Relaxed structures from a DFT study of Ni(CH3CH(CH3)NCHCHNC(CH3)CH3) adsorbed on Al/Ni-terminated NiAl(110)

They can include metastable forms and reference structures, such as a clean host or a free molecule. Learned potentials proposed many of the starting structures, and made any amorphous part.

A slab (Al56C8H15N2Ni57), relaxed in rev-vdW-DF2 with the first 56 atoms held:
138
Lattice="14.112 0 0 -4.704 11.6418 0 0 0 25" pbc="T T F"
Ni 0 0 6
Ni 7.056 0 6
Al 4.704 0.832 6
Al 11.76 0.832 6
Ni 2.352 1.663 6
Ni 9.408 1.663 6
Al 0 2.495 6
Al 7.056 2.495 6
Ni 4.704 3.326 6
Ni 11.76 3.326 6
Al 2.352 4.158 6
Al 9.408 4.158 6
Ni 0 4.989 6
Ni 7.056 4.989 6
Al -2.352 5.821 6
Al 4.704 5.821 6
Ni 2.352 6.652 6
Ni 9.408 6.652 6
Al 0 7.484 6
Al 7.056 7.484 6
Ni -2.352 8.316 6
Ni 4.704 8.316 6
Al 2.352 9.147 6
Al 9.408 9.147 6
Ni 0 9.979 6
Ni 7.056 9.979 6
Al -2.352 10.81 6
Al 4.704 10.81 6
Ni 3.528 0 8.037
Ni 10.584 0 8.037
Al 1.176 0.832 8.037
Al 8.232 0.832 8.037
Ni 5.88 1.663 8.037
Ni 12.936 1.663 8.037
Al 3.528 2.495 8.037
Al 10.584 2.495 8.037
Ni 1.176 3.326 8.037
Ni 8.232 3.326 8.037
Al -1.176 4.158 8.037
Al 5.88 4.158 8.037
Ni 3.528 4.989 8.037
Ni 10.584 4.989 8.037
Al 1.176 5.821 8.037
Al 8.232 5.821 8.037
Ni -1.176 6.652 8.037
Ni 5.88 6.652 8.037
Al 3.528 7.484 8.037
Al 10.584 7.484 8.037
Ni 1.176 8.316 8.037
Ni 8.232 8.316 8.037
Al -1.176 9.147 8.037
Al 5.88 9.147 8.037
Ni -3.528 9.979 8.037
Ni 3.528 9.979 8.037
Al 1.176 10.81 8.037
Al 8.232 10.81 8.037
Ni 7.056 -0.001 10.041
Ni 9.403 1.665 10.046
Al -0.017 2.483 10.046
Ni 11.745 3.321 10.033
Ni 7.073 4.997 10.026
Al 4.72 5.838 10.046
Ni 9.41 6.653 10.046
Ni -2.354 8.312 10.038
Ni 4.714 8.331 10.031
Ni 0.005 9.979 10.032
Ni 7.058 9.982 10.043
Ni 9.403 11.635 10.043
Al 4.697 0.835 10.077
Al 11.752 0.828 10.066
Ni 2.352 1.667 10.059
Al 7.054 2.497 10.066
Ni 4.688 3.32 10.06
Al 2.345 4.151 10.109
Al 9.406 4.157 10.072
Ni 0.014 4.999 10.073
Al 11.754 5.815 10.06
Ni 2.332 6.632 10.096
Al 0.004 7.485 10.069
Al 7.066 7.493 10.063
Al 2.36 9.146 10.064
Al 9.409 9.146 10.074
Al -2.353 10.809 10.07
Al 4.705 10.816 10.073
Ni 10.584 0.004 12
Ni 12.915 1.646 11.988
Ni 5.878 1.673 11.986
Ni 1.076 3.295 12.004
Ni 8.233 3.323 11.998
Ni 10.574 4.993 11.995
Ni 3.612 5.056 11.967
Ni -1.181 6.649 11.964
Ni 5.912 6.675 11.984
Ni 1.191 8.31 11.979
Ni 8.232 8.316 12.002
Ni -3.528 9.977 11.999
Ni 3.526 9.991 11.996
Ni -1.186 11.639 11.991
Al -1.213 4.145 12.147
Al 5.907 4.176 12.139
Al 1.166 0.832 12.199
Al 8.226 0.835 12.196
Al 10.576 2.494 12.204
Al 8.236 5.822 12.201
Al 3.557 7.511 12.179
Al 10.589 7.485 12.196
Al -1.168 9.146 12.183
Al 5.882 9.155 12.201
Al 1.169 10.808 12.19
Al 8.229 10.805 12.2
Al 3.502 2.502 12.273
Al 1.163 5.807 12.487
Ni 2.436 4.076 13.843
H -0.686 4.927 14.49
N 1.274 5.636 14.467
H 5.961 2.478 14.894
H -0.75 7.392 14.993
N 3.753 4.726 15.145
C 2.174 6.483 15.136
H 4.215 2.211 15.182
C 0.014 5.367 15.227
C 3.433 6.068 15.405
H 1.845 7.481 15.445
C 5.104 2.748 15.537
H 6.186 5.95 15.527
C 4.887 4.222 15.562
C -0.646 6.628 15.779
H 0.647 3.387 15.86
H 4.154 6.728 15.889
C 5.987 5.063 16.148
H -1.653 6.38 16.145
H 6.912 4.477 16.222
C 0.268 4.319 16.309
H 5.357 2.404 16.556
H -0.08 7.056 16.621
H -0.665 4.089 16.846
H 1.009 4.681 17.039
H 5.727 5.413 17.162

A slab (Al56C8H15N2Ni57), relaxed in rev-vdW-DF2 with the first 56 atoms held:
138
Lattice="14.112 0 0 -4.704 11.6418 0 0 0 25" pbc="T T F"
Ni 0 0 6
Ni 7.056 0 6
Al 4.704 0.832 6
Al 11.76 0.832 6
Ni 2.352 1.663 6
Ni 9.408 1.663 6
Al 0 2.495 6
Al 7.056 2.495 6
Ni 4.704 3.326 6
Ni 11.76 3.326 6
Al 2.352 4.158 6
Al 9.408 4.158 6
Ni 0 4.989 6
Ni 7.056 4.989 6
Al -2.352 5.821 6
Al 4.704 5.821 6
Ni 2.352 6.652 6
Ni 9.408 6.652 6
Al 0 7.484 6
Al 7.056 7.484 6
Ni -2.352 8.316 6
Ni 4.704 8.316 6
Al 2.352 9.147 6
Al 9.408 9.147 6
Ni 0 9.979 6
Ni 7.056 9.979 6
Al -2.352 10.81 6
Al 4.704 10.81 6
Ni 3.528 0 8.037
Ni 10.584 0 8.037
Al 1.176 0.832 8.037
Al 8.232 0.832 8.037
Ni 5.88 1.663 8.037
Ni 12.936 1.663 8.037
Al 3.528 2.495 8.037
Al 10.584 2.495 8.037
Ni 1.176 3.326 8.037
Ni 8.232 3.326 8.037
Al -1.176 4.158 8.037
Al 5.88 4.158 8.037
Ni 3.528 4.989 8.037
Ni 10.584 4.989 8.037
Al 1.176 5.821 8.037
Al 8.232 5.821 8.037
Ni -1.176 6.652 8.037
Ni 5.88 6.652 8.037
Al 3.528 7.484 8.037
Al 10.584 7.484 8.037
Ni 1.176 8.316 8.037
Ni 8.232 8.316 8.037
Al -1.176 9.147 8.037
Al 5.88 9.147 8.037
Ni -3.528 9.979 8.037
Ni 3.528 9.979 8.037
Al 1.176 10.81 8.037
Al 8.232 10.81 8.037
Ni 7.062 0.01 10.043
Ni 2.343 1.645 10.034
Ni 9.41 1.672 10.046
Ni 4.712 3.323 10.032
Ni 11.759 3.326 10.04
Al 2.34 4.139 10.05
Al 4.72 5.829 10.048
Ni -2.356 8.309 10.038
Ni 4.71 8.32 10.036
Ni -0.004 9.978 10.032
Ni 7.067 9.973 10.037
Ni 9.408 11.633 10.046
Al 4.707 0.826 10.071
Al 11.76 0.828 10.073
Al -0.013 2.484 10.054
Al 7.059 2.5 10.079
Al 9.41 4.161 10.076
Ni 0.024 4.993 10.085
Ni 7.058 4.988 10.055
Al -2.344 5.817 10.077
Ni 2.336 6.634 10.093
Ni 9.412 6.652 10.052
Al -0.004 7.479 10.064
Al 7.05 7.472 10.106
Al 9.41 9.142 10.072
Al 2.353 9.157 10.061
Al -2.353 10.8 10.074
Al 4.718 10.823 10.056
Ni 3.6 4.881 11.913
Ni 10.588 0.003 12.003
Ni 5.888 1.649 11.998
Ni 12.938 1.653 11.997
Ni 1.153 3.286 11.96
Ni 8.237 3.332 12.007
Ni 10.588 4.99 12.002
Ni -1.136 6.64 12
Ni 1.155 8.315 11.959
Ni 8.256 8.323 12.007
Ni -3.522 9.967 12.002
Ni 3.552 10.035 11.971
Ni -1.173 11.624 11.998
Ni 5.81 6.601 12.066
Al 3.529 7.575 12.12
Al 1.178 0.813 12.195
Al 8.24 0.851 12.204
Al 3.537 2.458 12.162
Al 10.592 2.497 12.202
Al -1.175 4.15 12.177
Al 8.225 5.827 12.194
Al 10.604 7.474 12.204
Al -1.176 9.135 12.2
Al 5.895 9.149 12.157
Al 1.183 10.8 12.187
Al 8.235 10.807 12.202
Al 5.892 4.134 12.256
Al 1.269 5.823 12.475
Ni 3.716 6.074 13.88
H 1.504 3.713 14.283
N 1.79 5.774 14.396
H 6.203 6.761 15.026
C 1.509 4.472 15.096
H -0.654 4.779 15.096
H 6.772 8.454 15.086
C 1.467 6.913 15.174
N 3.764 7.445 15.288
H 0.419 7.093 15.434
H 3.6 4.05 15.519
C 6.151 7.697 15.596
C 2.428 7.766 15.582
C 0.143 4.44 15.776
C 4.747 8.168 15.753
H 3.926 10.155 15.877
H -0.087 3.406 16.074
C 2.64 4.123 16.059
H 2.184 8.662 16.152
H 2.446 3.153 16.541
C 4.531 9.463 16.485
H 6.599 7.55 16.596
H 0.118 5.067 16.68
H 5.491 9.946 16.701
H 2.74 4.888 16.845
H 4.002 9.309 17.44

A slab (Al56C8H15N2Ni57), relaxed in rev-vdW-DF2 with the first 56 atoms held:
138
Lattice="14.112 0 0 -4.704 11.6418 0 0 0 25" pbc="T T F"
Ni 0 0 6
Ni 7.056 0 6
Al 4.704 0.832 6
Al 11.76 0.832 6
Ni 2.352 1.663 6
Ni 9.408 1.663 6
Al 0 2.495 6
Al 7.056 2.495 6
Ni 4.704 3.326 6
Ni 11.76 3.326 6
Al 2.352 4.158 6
Al 9.408 4.158 6
Ni 0 4.989 6
Ni 7.056 4.989 6
Al -2.352 5.821 6
Al 4.704 5.821 6
Ni 2.352 6.652 6
Ni 9.408 6.652 6
Al 0 7.484 6
Al 7.056 7.484 6
Ni -2.352 8.316 6
Ni 4.704 8.316 6
Al 2.352 9.147 6
Al 9.408 9.147 6
Ni 0 9.979 6
Ni 7.056 9.979 6
Al -2.352 10.81 6
Al 4.704 10.81 6
Ni 3.528 0 8.037
Ni 10.584 0 8.037
Al 1.176 0.832 8.037
Al 8.232 0.832 8.037
Ni 5.88 1.663 8.037
Ni 12.936 1.663 8.037
Al 3.528 2.495 8.037
Al 10.584 2.495 8.037
Ni 1.176 3.326 8.037
Ni 8.232 3.326 8.037
Al -1.176 4.158 8.037
Al 5.88 4.158 8.037
Ni 3.528 4.989 8.037
Ni 10.584 4.989 8.037
Al 1.176 5.821 8.037
Al 8.232 5.821 8.037
Ni -1.176 6.652 8.037
Ni 5.88 6.652 8.037
Al 3.528 7.484 8.037
Al 10.584 7.484 8.037
Ni 1.176 8.316 8.037
Ni 8.232 8.316 8.037
Al -1.176 9.147 8.037
Al 5.88 9.147 8.037
Ni -3.528 9.979 8.037
Ni 3.528 9.979 8.037
Al 1.176 10.81 8.037
Al 8.232 10.81 8.037
Ni 7.063 0.01 10.043
Ni 2.343 1.645 10.034
Ni 9.41 1.672 10.046
Ni 4.711 3.323 10.031
Ni 11.76 3.326 10.04
Al 2.339 4.139 10.049
Al 4.72 5.829 10.048
Ni -2.356 8.309 10.038
Ni 4.711 8.32 10.037
Ni -0.004 9.978 10.032
Ni 7.067 9.973 10.038
Ni 9.408 11.633 10.046
Al 4.707 0.826 10.071
Al 11.76 0.828 10.073
Al -0.013 2.484 10.054
Al 7.059 2.5 10.078
Al 9.41 4.161 10.076
Ni 0.024 4.994 10.085
Ni 7.058 4.988 10.055
Al -2.344 5.817 10.077
Ni 2.336 6.635 10.094
Ni 9.412 6.652 10.052
Al -0.003 7.479 10.064
Al 7.051 7.473 10.105
Al 9.41 9.142 10.073
Al 2.353 9.157 10.061
Al -2.353 10.801 10.074
Al 4.718 10.823 10.056
Ni 3.598 4.879 11.91
Ni 10.588 0.003 12.004
Ni 5.888 1.65 11.998
Ni 12.938 1.654 11.998
Ni 1.153 3.289 11.961
Ni 8.237 3.332 12.007
Ni 10.589 4.99 12.002
Ni -1.136 6.641 12
Ni 1.156 8.317 11.959
Ni 8.256 8.323 12.007
Ni -3.522 9.967 12.002
Ni 3.552 10.034 11.972
Ni -1.174 11.624 11.997
Ni 5.812 6.599 12.065
Al 3.531 7.573 12.121
Al 1.179 0.814 12.196
Al 8.24 0.85 12.203
Al 3.536 2.458 12.163
Al 10.592 2.497 12.202
Al -1.174 4.151 12.177
Al 8.226 5.826 12.192
Al 10.604 7.474 12.204
Al -1.175 9.135 12.2
Al 5.895 9.149 12.159
Al 1.183 10.801 12.187
Al 8.236 10.807 12.202
Al 5.891 4.134 12.256
Al 1.271 5.827 12.478
Ni 3.727 6.065 13.877
H 1.49 3.731 14.291
N 1.798 5.789 14.396
H 6.222 6.685 15.029
C 1.503 4.492 15.101
H -0.657 4.825 15.095
H 6.824 8.366 15.09
C 1.494 6.934 15.175
N 3.801 7.421 15.296
H 0.449 7.135 15.431
H 3.588 4.049 15.53
C 6.192 7.62 15.603
C 2.471 7.765 15.59
C 0.135 4.479 15.779
C 4.799 8.118 15.769
H 4.012 10.118 15.924
H -0.109 3.449 16.08
C 2.628 4.136 16.068
H 2.243 8.663 16.166
C 4.61 9.407 16.518
H 2.422 3.17 16.555
H 6.643 7.462 16.6
H 0.115 5.11 16.68
H 5.58 9.871 16.733
H 2.735 4.904 16.85
H 4.086 9.249 17.475

A slab (Al56C8H15N2Ni57), relaxed in rev-vdW-DF2 with the first 56 atoms held:
138
Lattice="14.112 0 0 -4.704 11.6418 0 0 0 25" pbc="T T F"
Ni 0 0 6
Ni 7.056 0 6
Al 4.704 0.832 6
Al 11.76 0.832 6
Ni 2.352 1.663 6
Ni 9.408 1.663 6
Al 0 2.495 6
Al 7.056 2.495 6
Ni 4.704 3.326 6
Ni 11.76 3.326 6
Al 2.352 4.158 6
Al 9.408 4.158 6
Ni 0 4.989 6
Ni 7.056 4.989 6
Al -2.352 5.821 6
Al 4.704 5.821 6
Ni 2.352 6.652 6
Ni 9.408 6.652 6
Al 0 7.484 6
Al 7.056 7.484 6
Ni -2.352 8.316 6
Ni 4.704 8.316 6
Al 2.352 9.147 6
Al 9.408 9.147 6
Ni 0 9.979 6
Ni 7.056 9.979 6
Al -2.352 10.81 6
Al 4.704 10.81 6
Ni 3.528 0 8.037
Ni 10.584 0 8.037
Al 1.176 0.832 8.037
Al 8.232 0.832 8.037
Ni 5.88 1.663 8.037
Ni 12.936 1.663 8.037
Al 3.528 2.495 8.037
Al 10.584 2.495 8.037
Ni 1.176 3.326 8.037
Ni 8.232 3.326 8.037
Al -1.176 4.158 8.037
Al 5.88 4.158 8.037
Ni 3.528 4.989 8.037
Ni 10.584 4.989 8.037
Al 1.176 5.821 8.037
Al 8.232 5.821 8.037
Ni -1.176 6.652 8.037
Ni 5.88 6.652 8.037
Al 3.528 7.484 8.037
Al 10.584 7.484 8.037
Ni 1.176 8.316 8.037
Ni 8.232 8.316 8.037
Al -1.176 9.147 8.037
Al 5.88 9.147 8.037
Ni -3.528 9.979 8.037
Ni 3.528 9.979 8.037
Al 1.176 10.81 8.037
Al 8.232 10.81 8.037
Ni 14.109 0 10.045
Ni 2.354 1.66 10.041
Ni 4.707 3.335 10.042
Ni 11.766 3.33 10.038
Ni 0.003 4.988 10.043
Ni 7.062 4.975 10.013
Ni 2.361 6.64 10.03
Ni 9.406 6.659 10.028
Ni -2.349 8.315 10.041
Ni 4.712 8.312 10.04
Ni 0.001 9.973 10.041
Ni 7.059 9.97 10.035
Ni 2.35 11.637 10.047
Al 4.699 0.827 10.065
Al 11.757 0.829 10.073
Ni 9.394 1.675 10.059
Al 0 2.491 10.07
Al 7.056 2.49 10.093
Al 2.344 4.147 10.052
Al 9.409 4.151 10.079
Al -2.342 5.828 10.056
Al 0.003 7.48 10.069
Al 2.354 9.144 10.067
Al 9.417 9.155 10.056
Al -2.352 10.809 10.069
Al 4.708 10.813 10.068
Al 4.741 5.838 10.159
Al 7.027 7.462 10.154
Ni 10.585 0.005 12.008
Ni 5.852 1.597 12.002
Ni 12.943 1.665 11.999
Ni 1.175 3.318 11.996
Ni 3.441 4.944 11.981
Ni 10.654 4.998 11.977
Ni -1.172 6.648 11.998
Ni 1.165 8.306 11.996
Ni 8.301 8.37 11.987
Ni -3.522 9.987 11.998
Ni 3.534 9.982 11.988
Ni -1.179 11.626 11.998
Ni 8.234 3.333 12.06
Al 5.823 4.073 12.132
Al 8.319 5.849 12.083
Al 3.505 7.492 12.127
Al 1.177 0.829 12.199
Al 8.231 0.831 12.196
Al 3.508 2.466 12.202
Al 10.592 2.494 12.16
Al -1.155 4.15 12.2
Al 1.159 5.821 12.207
Al 10.615 7.496 12.198
Al -1.177 9.142 12.198
Al 5.887 9.167 12.155
Al 1.177 10.781 12.199
Al 8.234 10.827 12.206
Ni 5.854 6.691 12.409
Ni 7.122 4.984 13.842
H 4.042 5.546 14.329
N 5.931 6.425 14.383
H 3.765 8.016 14.93
H 9.044 3.214 14.993
H 10.793 3.609 15.048
C 4.673 6.029 15.1
C 6.736 7.325 15.107
N 8.392 5.656 15.238
H 6.33 8.309 15.365
C 7.984 6.974 15.494
C 9.823 3.737 15.563
H 5.457 4.093 15.715
C 9.506 5.181 15.724
C 3.908 7.217 15.677
H 10.815 6.886 15.863
H 2.91 6.883 15.999
H 8.639 7.676 16.012
C 4.989 4.983 16.169
C 10.492 6.029 16.476
H 9.934 3.269 16.558
H 4.417 7.65 16.552
H 4.062 4.662 16.668
H 11.38 5.444 16.742
H 5.674 5.388 16.93
H 10.053 6.434 17.403
